Relaxed point defects in Ca3MgO4 (Cmmm)

Each is one defect in a periodic cell, named by the atoms that it adds and removes. Nearby atoms may have rearranged, and its site needn't be the most stable one. Unless it was free, the lattice is the bulk crystal's, which may come from another functional.

Ti in place of one Mg atom (Ca27Mg8O36Ti, charge +2), loosely relaxed in r2SCAN:
72
Lattice="0 9.3293 -3.3015 0 0 -9.9046 -9.9036 4.6647 0" pbc="T T T"
Ca -1.649 6.996 -11.559
O -8.314 9.329 -11.561
O -4.886 9.328 -11.558
O -1.747 9.328 -11.555
Ca -8.269 11.651 -11.554
Ca -4.932 11.651 -11.554
O -3.307 2.255 -9.907
Ti -6.601 4.661 -9.908
Ca -3.249 4.663 -9.91
O -6.6 6.689 -9.909
O -9.892 7.071 -9.91
O -3.306 7.071 -9.908
Mg -9.893 9.322 -9.901
Mg -3.299 9.321 -9.901
Ca -0.037 9.328 -9.895
Ca -6.601 9.377 -9.908
O -9.892 11.605 -9.914
O -6.6 11.757 -9.921
O -8.034 4.664 -8.422
O -5.162 4.663 -8.416
Ca -1.647 2.329 -8.258
Ca -1.645 6.993 -8.259
O -8.333 9.323 -8.273
O -4.866 9.324 -8.274
O -1.74 9.329 -8.253
Ca -8.254 11.66 -8.254
O -1.55 4.665 -8.25
Ca -8.266 7.009 -8.248
Ca -4.934 7.009 -8.249
O -3.307 2.278 -6.613
Ca -3.262 4.663 -6.591
O -6.599 6.884 -6.619
O -9.894 7.052 -6.611
O -3.306 7.053 -6.614
Mg -9.9 9.328 -6.609
Ca -6.6 9.327 -6.609
Mg -3.3 9.328 -6.607
Ca -0.032 9.328 -6.62
O -9.894 11.604 -6.601
O -6.601 11.77 -6.595
Mg -6.599 4.668 -6.548
Ca -4.944 2.331 -4.952
Ca -1.648 2.331 -4.957
O -8.152 4.663 -4.958
O -5.048 4.664 -4.956
O -1.555 4.662 -4.958
Ca -8.255 6.996 -4.96
Ca -4.944 6.996 -4.96
Ca -1.651 6.998 -4.957
O -1.746 9.326 -4.965
Ca -8.267 11.648 -4.966
Ca -4.933 11.648 -4.967
O -8.332 9.333 -4.943
O -4.87 9.333 -4.943
Mg -6.595 4.659 -3.375
O -3.305 2.274 -3.302
Ca -3.261 4.663 -3.32
O -6.6 6.894 -3.295
O -9.893 7.046 -3.301
O -3.307 7.052 -3.301
Mg -9.898 9.338 -3.313
Ca -6.599 9.274 -3.305
Mg -3.311 9.332 -3.314
Ca -0.05 9.328 -3.305
O -9.895 11.582 -3.307
O -6.6 11.967 -3.307
Ca -1.648 2.332 -1.655
O -1.55 4.664 -1.661
Ca -8.268 7.007 -1.662
Ca -4.931 7.005 -1.661
O -8.032 4.665 -1.485
O -5.164 4.663 -1.495

Ti in place of one Mg atom (Ca27Mg8O36Ti, atomic moments summing to 1.6 μB), loosely relaxed in r2SCAN:
72
Lattice="0 9.3293 -3.3015 0 0 -9.9046 -9.9036 4.6647 0" pbc="T T T"
Ca -1.649 6.994 -11.56
O -8.341 9.326 -11.562
O -4.858 9.327 -11.557
O -1.746 9.326 -11.561
Ca -8.25 11.66 -11.555
Ca -4.949 11.659 -11.557
O -3.3 2.258 -9.909
Ca -9.862 4.664 -9.907
Ti -6.6 4.664 -9.908
Ca -3.338 4.664 -9.911
Mg -0.011 4.664 -9.906
O -6.6 6.91 -9.908
O -0.001 6.921 -9.907
O -9.898 7.071 -9.909
O -3.303 7.07 -9.91
Ca -6.603 9.341 -9.908
Mg -3.301 9.328 -9.908
Ca -0.006 9.329 -9.898
O -6.599 11.719 -9.905
Ca -1.647 2.327 -8.262
O -1.554 4.66 -8.259
Ca -8.253 6.992 -8.254
Ca -4.947 6.994 -8.253
Ca -1.653 6.99 -8.26
O -8.35 9.323 -8.26
O -4.852 9.324 -8.262
O -1.753 9.325 -8.257
Ca -8.248 11.655 -8.26
Ca -4.95 11.656 -8.258
O -8.153 4.662 -8.199
O -5.052 4.662 -8.204
O -3.297 2.257 -6.608
O -0.001 2.409 -6.606
Mg -6.601 4.674 -6.598
Ca -3.294 4.664 -6.596
Mg 0 4.664 -6.61
O -6.6 6.934 -6.604
O 0 6.92 -6.611
O -3.296 7.073 -6.604
Ca -6.6 9.329 -6.608
Mg -3.296 9.329 -6.605
Ca -0.002 9.329 -6.618
O -6.6 11.724 -6.61
Ca -1.648 2.33 -4.956
O -8.144 4.662 -4.956
O -5.056 4.663 -4.957
O -1.543 4.665 -4.958
Ca -8.25 6.998 -4.957
Ca -4.95 6.999 -4.955
Ca -1.642 7 -4.955
O -8.347 9.33 -4.954
O -4.85 9.33 -4.956
O -1.742 9.33 -4.956
Ca -8.252 11.66 -4.961
O -3.296 2.254 -3.306
O 0.001 2.407 -3.306
Mg -6.598 4.655 -3.316
Ca -3.291 4.664 -3.317
O -6.601 6.94 -3.309
O -3.295 7.073 -3.308
Mg -9.898 9.329 -3.307
Ca -6.596 9.318 -3.307
Mg -3.285 9.329 -3.309
O -9.897 11.587 -3.304
O -6.6 11.747 -3.307
Ca -4.948 2.332 -1.658
Ca -1.647 2.332 -1.651
O -8.147 4.663 -1.709
O -5.048 4.663 -1.714
O -1.55 4.663 -1.654
Ca -8.252 6.995 -1.659
Ca -4.948 6.994 -1.661

Ti in place of one Mg atom (Ca27Mg8O36Ti, charge -2, atomic moments summing to 1.7 μB), loosely relaxed in r2SCAN:
72
Lattice="0 9.3293 -3.3015 0 0 -9.9046 -9.9036 4.6647 0" pbc="T T T"
Ca -1.648 6.995 -11.559
O -8.376 9.328 -11.562
O -4.823 9.328 -11.557
O -1.764 9.326 -11.557
Ca -8.238 11.676 -11.57
O -3.299 2.257 -9.909
Ca -9.844 4.662 -9.909
Ti -6.6 4.662 -9.909
Ca -3.355 4.665 -9.909
Mg -0.014 4.661 -9.914
O -0.001 6.909 -9.907
O -6.603 7.03 -9.907
O -9.902 7.07 -9.908
O -3.298 7.07 -9.91
Ca -6.603 9.334 -9.918
Mg -3.303 9.324 -9.914
Ca 0.001 9.323 -9.907
O -6.601 11.729 -9.898
Ca -4.961 2.346 -8.265
Ca -1.649 2.328 -8.267
O -1.534 4.657 -8.252
Ca -8.242 6.982 -8.265
Ca -4.96 6.98 -8.266
Ca -1.656 6.983 -8.265
O -8.364 9.332 -8.251
O -4.841 9.331 -8.253
O -1.767 9.323 -8.256
Ca -8.258 11.664 -8.256
O -8.173 4.665 -8.149
O -5.031 4.663 -8.149
O -3.292 2.249 -6.606
O -0.007 2.411 -6.606
Mg -6.601 4.658 -6.599
Ca -3.302 4.664 -6.606
O -6.6 6.933 -6.598
O -0.006 6.911 -6.611
O -3.29 7.08 -6.604
Mg -9.898 9.328 -6.608
Ca -6.599 9.327 -6.609
Mg -3.303 9.328 -6.607
O -6.6 11.72 -6.616
Ca -4.943 2.334 -4.956
Ca -1.648 2.33 -4.957
O -8.135 4.664 -4.958
O -5.065 4.663 -4.955
O -1.529 4.667 -4.957
Ca -8.257 6.994 -4.956
Ca -4.941 6.993 -4.959
Ca -1.64 7.007 -4.951
O -8.357 9.326 -4.964
O -4.836 9.325 -4.964
O -1.762 9.333 -4.962
Ca -8.24 11.677 -4.949
O -3.289 2.251 -3.307
O -0.006 2.413 -3.307
Ca -9.897 4.662 -3.306
Mg -6.599 4.67 -3.315
Ca -3.297 4.668 -3.307
O -6.598 6.925 -3.317
O -3.294 7.083 -3.307
Mg -9.894 9.334 -3.301
Ca -6.597 9.319 -3.296
Mg -3.283 9.33 -3.3
O -9.902 11.584 -3.305
O -6.597 11.625 -3.308
O -8.17 4.663 -1.763
O -5.027 4.662 -1.764
O -1.531 4.664 -1.659
Ca -4.958 2.345 -1.65
Ca -1.648 2.333 -1.645
Ca -8.239 6.981 -1.648
Ca -4.961 6.98 -1.644

Ti in place of one Mg atom (Ca27Mg8O36Ti, charge -1, atomic moments summing to 2.2 μB), loosely relaxed in r2SCAN:
72
Lattice="0 9.3293 -3.3015 0 0 -9.9046 -9.9036 4.6647 0" pbc="T T T"
Ca -1.648 6.995 -11.559
O -8.362 9.327 -11.561
O -4.838 9.327 -11.558
O -1.749 9.328 -11.562
Ca -8.241 11.676 -11.566
O -3.297 2.251 -9.911
Ca -9.844 4.663 -9.908
Ti -6.601 4.663 -9.909
Ca -3.355 4.664 -9.91
Mg -0.005 4.664 -9.913
O -0.004 6.912 -9.905
O -6.601 7.026 -9.909
O -9.901 7.076 -9.906
O -3.3 7.074 -9.909
Ca -6.602 9.349 -9.915
Mg -3.306 9.327 -9.918
Ca -0.01 9.326 -9.901
O -6.6 11.743 -9.9
Ca -4.959 2.347 -8.266
Ca -1.65 2.331 -8.263
O -1.549 4.662 -8.259
Ca -8.24 6.983 -8.264
Ca -4.961 6.982 -8.266
Ca -1.655 6.992 -8.26
O -8.351 9.33 -8.252
O -4.849 9.332 -8.253
O -1.762 9.327 -8.258
Ca -8.256 11.66 -8.26
O -8.18 4.666 -8.161
O -5.022 4.666 -8.162
O -3.295 2.249 -6.604
O -0.004 2.414 -6.606
Mg -6.6 4.668 -6.592
Ca -3.289 4.663 -6.599
O -6.599 6.933 -6.597
O -0.002 6.913 -6.612
O -3.294 7.079 -6.603
Mg -9.895 9.329 -6.611
Ca -6.6 9.329 -6.608
Mg -3.304 9.328 -6.603
Ca -0.008 9.329 -6.615
O -6.6 11.724 -6.617
Ca -4.946 2.332 -4.957
Ca -1.648 2.331 -4.956
O -8.153 4.662 -4.957
O -5.046 4.663 -4.956
O -1.534 4.664 -4.957
Ca -8.255 6.993 -4.957
Ca -4.942 6.993 -4.954
Ca -1.64 6.998 -4.955
O -8.35 9.323 -4.962
O -4.848 9.324 -4.963
O -1.747 9.328 -4.954
Ca -8.239 11.672 -4.949
O -3.293 2.249 -3.307
O -0.001 2.414 -3.309
Mg -6.598 4.66 -3.322
Ca -3.286 4.666 -3.313
O -6.6 6.914 -3.315
O -3.292 7.08 -3.309
Mg -9.894 9.329 -3.298
Ca -6.598 9.309 -3.3
Mg -3.291 9.328 -3.3
O -9.9 11.581 -3.306
O -6.599 11.631 -3.306
O -8.178 4.659 -1.752
O -5.02 4.659 -1.751
Ca -1.645 2.33 -1.65
O -1.547 4.662 -1.652
Ca -4.959 2.342 -1.648
Ca -8.241 6.978 -1.648
Ca -4.958 6.978 -1.649

Ti in place of one Mg atom (Ca27Mg8O36Ti, charge +1, atomic moments summing to 0.9 μB), loosely relaxed in r2SCAN:
72
Lattice="0 9.3293 -3.3015 0 0 -9.9046 -9.9036 4.6647 0" pbc="T T T"
Ca -1.649 6.995 -11.559
O -8.315 9.328 -11.56
O -4.884 9.328 -11.558
O -1.75 9.328 -11.561
Ca -8.265 11.654 -11.543
O -3.308 2.253 -9.909
Ti -6.598 4.664 -9.908
Ca -3.299 4.662 -9.91
Mg -0.005 4.656 -9.901
O -6.6 6.709 -9.909
O -9.891 7.073 -9.909
O -3.309 7.072 -9.91
Mg -3.295 9.319 -9.903
Ca -0.01 9.328 -9.9
Ca -6.601 9.364 -9.904
O -9.9 11.593 -9.909
O -6.599 11.716 -9.914
Ca -1.65 2.329 -8.261
O -8.121 4.662 -8.273
O -5.079 4.662 -8.269
O -1.549 4.663 -8.257
Ca -1.648 6.994 -8.259
O -8.339 9.319 -8.273
O -4.861 9.32 -8.273
O -1.747 9.328 -8.256
Ca -8.249 11.658 -8.257
Ca -4.949 11.658 -8.256
Ca -4.935 2.325 -8.244
Ca -8.262 7.001 -8.241
Ca -4.937 7.002 -8.241
O -3.301 2.264 -6.609
Mg -6.602 4.672 -6.588
Ca -3.287 4.662 -6.598
Mg -0.009 4.663 -6.61
O -6.6 6.922 -6.611
O -9.901 7.067 -6.609
O -3.3 7.068 -6.606
Ca -6.6 9.327 -6.609
Mg -3.287 9.328 -6.604
Ca -0.008 9.328 -6.614
O -9.899 11.588 -6.608
O -6.601 11.733 -6.602
Ca -1.648 2.332 -4.956
O -8.145 4.663 -4.956
O -5.055 4.663 -4.958
O -1.548 4.664 -4.957
Ca -8.252 6.997 -4.959
Ca -4.95 6.997 -4.957
Ca -1.646 6.998 -4.955
O -1.747 9.328 -4.957
Ca -8.264 11.655 -4.973
O -8.337 9.336 -4.943
O -4.863 9.336 -4.943
O -3.3 2.258 -3.304
Mg -6.597 4.655 -3.329
Ca -3.287 4.662 -3.315
O -6.601 6.94 -3.301
O -9.899 7.062 -3.304
O -3.299 7.063 -3.306
Mg -9.902 9.336 -3.312
Ca -6.599 9.292 -3.31
Mg -3.294 9.334 -3.314
O -9.891 11.582 -3.305
O -6.6 11.949 -3.305
Ca -4.937 2.326 -1.672
Ca -1.646 2.333 -1.653
O -1.547 4.664 -1.656
Ca -8.265 7.002 -1.669
Ca -4.934 7.001 -1.671
O -8.117 4.665 -1.641
O -5.078 4.665 -1.643
Ca -9.9 4.663 -0.006

Ti in place of one Mg atom (Ca27Mg8O36Ti, charge +2), relaxed in HSE06:
72
Lattice="0 9.3293 -3.3015 0 0 -9.9046 -9.9036 4.6647 0" pbc="T T T"
Ca -1.649 6.995 -11.558
O -8.311 9.329 -11.559
O -4.889 9.33 -11.558
O -1.741 9.328 -11.556
Ca -8.267 11.651 -11.555
Ca -4.935 11.652 -11.557
O -3.305 2.255 -9.906
Ti -6.599 4.661 -9.908
Ca -3.254 4.663 -9.91
O -6.6 6.668 -9.908
O -9.893 7.07 -9.911
O -3.307 7.069 -9.909
Mg -9.896 9.321 -9.899
Mg -3.294 9.319 -9.901
Ca -0.036 9.328 -9.893
Ca -6.601 9.379 -9.909
O -9.889 11.607 -9.915
O -6.599 11.759 -9.919
O -8.023 4.663 -8.437
O -5.173 4.662 -8.43
Ca -1.646 2.328 -8.258
Ca -1.646 6.994 -8.26
O -8.331 9.319 -8.273
O -4.869 9.321 -8.276
O -1.737 9.331 -8.251
Ca -8.253 11.657 -8.254
O -1.555 4.664 -8.25
Ca -8.266 7.006 -8.25
Ca -4.933 7.006 -8.25
O -3.309 2.279 -6.616
Ca -3.263 4.663 -6.589
Mg 0 4.663 -6.609
O -6.6 6.883 -6.618
O -9.891 7.049 -6.613
O -3.307 7.05 -6.615
Ca -6.6 9.327 -6.61
Mg -3.298 9.327 -6.607
Ca -0.03 9.327 -6.621
O -9.893 11.606 -6.601
O -6.6 11.771 -6.595
Mg -6.6 4.668 -6.545
Ca -4.943 2.329 -4.952
Ca -1.648 2.332 -4.958
O -8.15 4.663 -4.958
O -5.051 4.664 -4.956
O -1.556 4.662 -4.96
Ca -8.255 6.999 -4.959
Ca -4.946 6.999 -4.96
Ca -1.651 6.997 -4.956
O -1.742 9.327 -4.964
Ca -8.27 11.652 -4.966
O -8.329 9.338 -4.942
O -4.874 9.338 -4.942
Mg -6.596 4.658 -3.377
O -3.306 2.276 -3.3
Ca -3.261 4.663 -3.324
O -6.601 6.893 -3.295
O -9.892 7.043 -3.299
O -3.309 7.05 -3.299
Mg -9.901 9.337 -3.313
Ca -6.6 9.272 -3.304
Mg -3.308 9.333 -3.315
Ca -0.045 9.327 -3.307
O -9.894 11.584 -3.305
O -6.602 11.986 -3.309
Ca -4.932 2.324 -1.663
Ca -1.649 2.334 -1.654
O -1.555 4.664 -1.661
Ca -8.267 7.007 -1.661
Ca -4.933 7.005 -1.66
O -8.019 4.666 -1.469
O -5.176 4.665 -1.481

Ti in place of one Mg atom (Ca27Mg8O36Ti, charge +1, atomic moments summing to 0.9 μB), relaxed in HSE06:
72
Lattice="0 9.3293 -3.3015 0 0 -9.9046 -9.9036 4.6647 0" pbc="T T T"
Ca -1.648 6.996 -11.559
O -8.314 9.328 -11.561
O -4.886 9.329 -11.558
O -1.745 9.329 -11.562
Ca -8.267 11.653 -11.544
O -3.305 2.254 -9.908
Ti -6.599 4.664 -9.909
Ca -3.293 4.662 -9.909
Mg -0.004 4.657 -9.9
O -6.6 6.698 -9.91
O -9.894 7.071 -9.908
O -3.306 7.07 -9.91
Mg -3.292 9.321 -9.902
Ca -0.005 9.327 -9.903
Ca -6.601 9.359 -9.905
O -9.899 11.593 -9.91
O -6.598 11.717 -9.915
Ca -1.65 2.33 -8.258
O -8.117 4.66 -8.285
O -5.084 4.662 -8.281
O -1.552 4.664 -8.259
Ca -1.645 6.997 -8.259
O -8.337 9.317 -8.272
O -4.863 9.318 -8.274
O -1.743 9.329 -8.256
Ca -8.25 11.657 -8.258
Ca -4.948 11.658 -8.255
Ca -4.932 2.325 -8.245
Ca -8.266 7 -8.241
Ca -4.933 7.001 -8.242
O -3.302 2.263 -6.609
Mg -6.603 4.672 -6.586
Ca -3.292 4.661 -6.602
Mg -0.012 4.663 -6.609
O -6.599 6.921 -6.613
O -9.9 7.066 -6.61
O -3.301 7.067 -6.608
Ca -6.6 9.328 -6.609
Mg -3.284 9.327 -6.606
Ca -0.004 9.327 -6.61
O -9.898 11.588 -6.607
O -6.601 11.735 -6.601
Ca -1.648 2.333 -4.956
O -8.148 4.662 -4.955
O -5.052 4.663 -4.957
O -1.552 4.664 -4.958
Ca -8.252 6.998 -4.959
Ca -4.949 6.999 -4.957
Ca -1.65 6.997 -4.957
O -1.744 9.329 -4.955
Ca -8.268 11.655 -4.973
O -8.336 9.338 -4.942
O -4.865 9.339 -4.943
O -3.3 2.257 -3.303
Mg -6.597 4.656 -3.329
Ca -3.291 4.662 -3.312
Mg -0.001 4.669 -3.314
O -6.601 6.94 -3.299
O -9.898 7.061 -3.305
O -3.3 7.063 -3.305
Ca -6.599 9.298 -3.309
Mg -3.294 9.332 -3.314
Ca -0.003 9.327 -3.309
O -9.894 11.583 -3.304
O -6.601 11.96 -3.306
Ca -4.933 2.327 -1.671
Ca -1.645 2.334 -1.655
O -1.55 4.664 -1.654
Ca -8.269 7.002 -1.669
Ca -4.931 7.002 -1.671
O -8.113 4.664 -1.63
O -5.083 4.665 -1.63

Ti in place of one Mg atom (Ca27Mg8O36Ti, atomic moments summing to 1.7 μB), relaxed in HSE06:
72
Lattice="0 9.3293 -3.3015 0 0 -9.9046 -9.9036 4.6647 0" pbc="T T T"
Ca -1.648 6.994 -11.56
O -8.348 9.327 -11.562
O -4.853 9.327 -11.556
O -1.743 9.327 -11.563
Ca -8.255 11.653 -11.554
Ca -4.944 11.652 -11.553
O -3.3 2.26 -9.908
Ca -9.874 4.665 -9.908
Ti -6.6 4.664 -9.909
Ca -3.326 4.664 -9.911
Mg -0.01 4.665 -9.905
O -6.601 6.916 -9.908
O -0.001 6.92 -9.907
O -9.9 7.068 -9.909
O -3.302 7.067 -9.909
Ca -6.603 9.33 -9.91
Mg -3.299 9.329 -9.907
O -6.6 11.718 -9.908
Ca -1.648 2.328 -8.259
O -1.556 4.66 -8.262
Ca -8.26 6.996 -8.252
Ca -4.942 6.998 -8.252
Ca -1.649 6.99 -8.259
O -8.352 9.323 -8.257
O -4.852 9.325 -8.261
O -1.747 9.325 -8.257
Ca -8.252 11.656 -8.258
Ca -4.949 11.657 -8.258
O -8.158 4.66 -8.204
O -5.046 4.66 -8.209
Ca 0 0.001 -6.603
O -3.296 2.255 -6.607
O -0.002 2.411 -6.606
Mg -6.602 4.669 -6.594
Ca -3.299 4.664 -6.604
Mg -0.002 4.664 -6.608
O -6.6 6.932 -6.608
O 0 6.919 -6.609
O -3.295 7.075 -6.607
Ca -6.6 9.33 -6.607
Mg -3.293 9.329 -6.606
O -6.6 11.727 -6.607
Ca -1.648 2.33 -4.956
O -8.149 4.661 -4.956
O -5.05 4.662 -4.957
O -1.548 4.664 -4.958
Ca -8.252 6.995 -4.957
Ca -4.947 6.996 -4.957
Ca -1.646 6.999 -4.956
O -8.348 9.329 -4.955
O -4.849 9.33 -4.958
O -1.74 9.33 -4.952
Ca -8.256 11.655 -4.963
O -3.295 2.252 -3.307
O 0 2.409 -3.307
Ca -9.901 4.665 -3.309
Mg -6.598 4.66 -3.319
Ca -3.296 4.664 -3.309
O -6.599 6.942 -3.306
O -3.294 7.075 -3.308
Mg -9.901 9.329 -3.309
Ca -6.597 9.331 -3.305
Mg -3.286 9.329 -3.309
O -9.897 11.59 -3.305
O -6.599 11.742 -3.307
Ca -4.941 2.327 -1.661
Ca -1.647 2.331 -1.654
O -8.152 4.663 -1.705
O -5.041 4.663 -1.71
O -1.552 4.662 -1.652
Ca -8.258 7.001 -1.662
Ca -4.942 7 -1.661

Ti in place of one Mg atom (Ca27Mg8O36Ti, charge -1, atomic moments summing to 2.2 μB), relaxed in HSE06:
72
Lattice="0 9.3293 -3.3015 0 0 -9.9046 -9.9036 4.6647 0" pbc="T T T"
Ca -1.648 6.995 -11.56
O -8.367 9.327 -11.562
O -4.834 9.328 -11.557
O -1.744 9.328 -11.562
Ca -8.237 11.673 -11.567
O -3.299 2.257 -9.91
Ca -9.842 4.664 -9.908
Ti -6.6 4.663 -9.909
Ca -3.357 4.663 -9.91
Mg -0.007 4.664 -9.915
O -0.004 6.912 -9.905
O -9.901 7.07 -9.908
O -6.602 7.051 -9.91
O -3.302 7.069 -9.91
Ca -6.605 9.346 -9.914
Mg -3.308 9.328 -9.917
Ca -0.005 9.328 -9.903
O -6.6 11.738 -9.903
Ca -4.961 2.344 -8.265
Ca -1.649 2.331 -8.261
O -1.553 4.66 -8.261
Ca -8.239 6.984 -8.264
Ca -4.965 6.983 -8.265
Ca -1.657 6.987 -8.26
O -4.85 9.332 -8.252
O -1.756 9.325 -8.258
Ca -8.255 11.661 -8.258
O -8.356 9.332 -8.248
O -8.198 4.665 -8.145
O -5.002 4.664 -8.144
O -3.294 2.248 -6.602
O -0.004 2.415 -6.605
Mg -6.601 4.663 -6.598
Ca -3.293 4.664 -6.602
O -6.6 6.935 -6.6
O -0.002 6.913 -6.611
O -3.293 7.08 -6.604
Mg -9.894 9.329 -6.609
Ca -6.6 9.33 -6.608
Mg -3.305 9.328 -6.606
Ca -0.004 9.328 -6.613
O -6.6 11.723 -6.615
Ca -4.948 2.332 -4.956
Ca -1.648 2.33 -4.956
O -8.153 4.662 -4.957
O -5.046 4.662 -4.956
O -1.54 4.665 -4.957
Ca -8.253 6.992 -4.958
Ca -4.944 6.993 -4.957
Ca -1.638 7.004 -4.955
O -8.35 9.322 -4.963
O -4.845 9.322 -4.967
O -1.742 9.331 -4.953
Ca -8.234 11.671 -4.949
O -3.293 2.247 -3.309
O -0.002 2.414 -3.31
Mg -6.599 4.665 -3.315
Ca -3.29 4.664 -3.311
O -6.599 6.92 -3.312
O -3.291 7.081 -3.31
Mg -9.891 9.329 -3.299
Ca -6.596 9.314 -3.301
Mg -3.289 9.328 -3.299
O -9.897 11.588 -3.305
O -6.598 11.606 -3.305
O -8.196 4.661 -1.769
O -5 4.659 -1.768
Ca -1.648 2.33 -1.653
O -1.552 4.663 -1.653
Ca -4.962 2.34 -1.649
Ca -8.24 6.981 -1.648
Ca -4.961 6.981 -1.649
